Relaxed structures: P21/c Sr2B2O5(001) on P42/mnm MgF2(100)

1 cell of Sr2B2O5(001) on 3 of MgF2(100), with [010] along [01-1]; the film is strained by +4.6% and −3.4% in the plane and +0.3% along its normal. The learned potential PET-MAD placed the film on the substrate, for up to three pairs of terminations. DFT then relaxed up to 6 Å on each side of the interface, with the rest of the substrate held and the rest of the film rigid, and the same atoms of each slab alone.

The interface (16 B, 48 F, 24 Mg, 40 O and 16 Sr atoms), relaxed in r2SCAN+rVV10:
144
Lattice="3.0267 4.5863 0 -6.0533 4.5863 0 0 0 56" pbc="T T F"
F -0.001 1.638 7.413
F -3.028 6.224 7.413
F -0.001 6.224 7.413
Mg -1.514 2.237 8.395
Mg -4.541 6.823 8.395
Mg -1.514 6.823 8.395
F -3.027 3.308 9.242
F 0 3.308 9.242
F -3.027 7.894 9.242
F -4.541 5.539 9.855
F -1.514 5.539 9.855
F 1.513 5.539 9.855
Mg -0.001 0.003 10.733
Mg -3.027 4.589 10.733
Mg -0.001 4.589 10.733
F -4.54 3.659 11.621
F -1.514 3.66 11.621
F 1.513 3.66 11.621
F 0 1.375 12.142
F -3.027 5.961 12.142
F 0 5.961 12.142
Mg -1.513 2.293 13.043
Mg 1.513 2.293 13.043
Mg -1.513 6.88 13.043
F -3.027 3.198 13.948
F 0 3.198 13.948
F -3.027 7.784 13.948
F -4.54 5.491 14.431
F -1.513 5.491 14.431
F 1.513 5.491 14.431
Mg 0 0 15.336
Mg -3.027 4.586 15.336
Mg 0 4.586 15.336
F -4.54 3.682 16.241
F -1.513 3.682 16.241
F 1.513 3.682 16.241
F 0 1.388 16.724
F -3.027 5.975 16.724
F 0 5.975 16.724
Mg -1.513 2.293 17.629
Mg 1.513 2.293 17.629
Mg -1.513 6.88 17.629
F -3.027 3.198 18.534
F 0 3.198 18.534
F -3.027 7.784 18.534
F -4.54 5.491 19.017
F -1.513 5.491 19.017
F 1.513 5.491 19.017
Mg 0 0 19.922
Mg -3.027 4.586 19.922
Mg 0 4.586 19.922
F -4.545 3.636 20.789
F 1.5 3.644 20.779
F -1.498 3.674 20.841
F -0.06 1.338 21.41
F -3.012 5.911 21.352
F 0.044 5.947 21.377
Mg 1.484 2.296 22.155
Mg -1.461 6.83 22.24
Mg -1.568 2.396 22.352
F -3.009 7.769 22.953
F -3.124 3.393 23.083
F 0.026 3.26 23.169
F -4.55 5.677 23.67
F 1.476 5.643 23.806
F -1.377 5.615 23.88
Mg -3.03 9.143 24.181
Mg -3.033 4.889 24.721
Mg -0.082 4.296 24.867
F -1.826 3.437 25.279
F 1.753 3.706 25.33
F -4.716 4.056 25.49
O -2.715 5.931 26.396
O 0.018 4.627 26.953
Sr -0.432 7.095 27.031
Sr 2.663 4.824 27.435
B -0.085 3.518 27.749
B -3.032 5.607 27.661
O -1.1 2.63 27.891
O -3.99 4.729 28.063
O 1.096 3.194 28.507
O -2.233 6.3 28.662
B 1.612 3.458 29.813
O 2.349 4.598 29.92
B -1.565 5.937 29.861
O -0.634 6.812 30.324
Sr -4.322 4.66 30.471
Sr -1.241 2.395 30.624
O -1.881 4.812 30.557
O 1.343 2.571 30.8
O -4.909 3.939 32.687
Sr -1.163 5.784 32.802
O 1.277 5.749 32.921
O -0.702 3.3 33.051
Sr 1.802 3.317 33.144
B -0.997 2.075 33.582
B -4.063 4.256 33.704
O -3.413 5.442 33.874
O -3.892 3.135 34.597
O -0.356 1.803 34.815
O 2.192 4.083 35.541
B -0.186 0.683 35.71
B -3.251 2.862 35.831
Sr -3.022 6.208 36.269
O -0.522 6.226 36.364
O -2.493 3.773 36.489
Sr -0.058 3.739 36.613
O 0.66 1.004 36.726
O -2.615 6.837 38.634
Sr -3.002 2.476 38.724
O -0.629 2.751 38.937
O 0.846 4.616 38.883
Sr 0.224 0.343 39.051
B 0.354 3.511 39.497
B -2.604 5.904 39.63
O -3.435 4.836 39.766
O -1.53 6.13 40.554
O 0.867 2.971 40.702
O 2.771 4.268 41.488
B 1.942 3.2 41.627
B -1.018 5.592 41.761
Sr -3.916 4.18 42.207
O -0.036 6.354 42.321
O -1.508 4.485 42.374
Sr -0.692 2.047 42.531
O -4.1 6.854 42.624
O -4.347 3.509 44.515
Sr -0.619 5.398 44.638
O 1.851 5.358 44.742
O -0.186 2.943 44.889
Sr -3.689 7.529 44.979
B -0.448 1.703 45.405
B -3.539 3.828 45.564
O -2.908 5.032 45.727
O -3.403 2.724 46.466
O 0.206 1.442 46.623
O -3.222 8.327 47.433
B -5.645 4.958 47.6
B -2.687 2.416 47.691
Sr -2.453 5.726 48.034
O 0.049 5.755 48.147
O -1.89 3.353 48.238
Sr 0.494 3.342 48.271
O -4.842 5.401 48.589

The strained slab of P21/c Sr2B2O5(001) alone (16 B, 40 O and 16 Sr atoms), relaxed in r2SCAN+rVV10:
72
Lattice="3.0267 4.5863 0 -6.0533 4.5863 0 0 0 35.84" pbc="T T F"
O -3.269 6.991 7.005
O -0.089 4.773 7.468
Sr -0.715 7.117 7.543
Sr 2.362 4.865 7.561
O -1.362 2.704 7.713
B -0.377 3.583 8.023
O -4.227 4.957 8.033
B -3.417 6.056 7.959
O 0.446 3.086 9.109
O -2.521 6.314 9.085
O 2.158 4.561 10.01
B 1.391 3.436 10.111
B -1.71 5.896 10.155
O -0.695 6.756 10.47
Sr -4.463 4.646 10.625
Sr -1.296 2.375 10.9
O -1.995 4.782 10.875
O 1.389 2.542 11.138
O -4.929 3.938 12.935
Sr -1.182 5.783 13.05
O 1.257 5.749 13.169
O -0.721 3.299 13.298
Sr 1.783 3.317 13.392
B -1.016 2.074 13.829
B -4.083 4.255 13.951
O -3.433 5.441 14.121
O -3.911 3.134 14.845
O -0.375 1.802 15.063
O 2.172 4.082 15.789
B -0.205 0.682 15.958
B -3.27 2.861 16.078
Sr -3.041 6.207 16.517
O -0.542 6.225 16.612
O -2.513 3.772 16.736
Sr -0.078 3.739 16.861
O 0.641 1.003 16.974
O -2.634 6.836 18.881
Sr -3.021 2.475 18.972
O 0.826 4.615 19.131
O -0.649 2.75 19.185
Sr 0.205 0.342 19.299
B 0.334 3.51 19.745
B -2.623 5.903 19.877
O -3.455 4.836 20.014
O -1.549 6.129 20.802
O 0.848 2.97 20.95
O 2.752 4.268 21.735
B 1.922 3.199 21.875
B -1.037 5.591 22.009
Sr -3.935 4.179 22.455
O -1.527 4.484 22.621
O -0.056 6.353 22.569
Sr -0.711 2.046 22.778
O -4.12 6.854 22.872
O -4.367 3.509 24.763
Sr -0.639 5.397 24.886
O 1.832 5.358 24.99
O -0.206 2.943 25.137
Sr -3.709 7.528 25.227
B -0.468 1.702 25.653
B -3.559 3.827 25.812
O -2.928 5.031 25.975
O -3.422 2.723 26.714
O 0.186 1.441 26.871
O -3.242 8.326 27.681
B -5.664 4.957 27.848
B -2.707 2.415 27.938
Sr -2.473 5.725 28.282
O 0.03 5.755 28.395
Sr 0.475 3.342 28.519
O -1.909 3.352 28.486
O -4.861 5.4 28.837
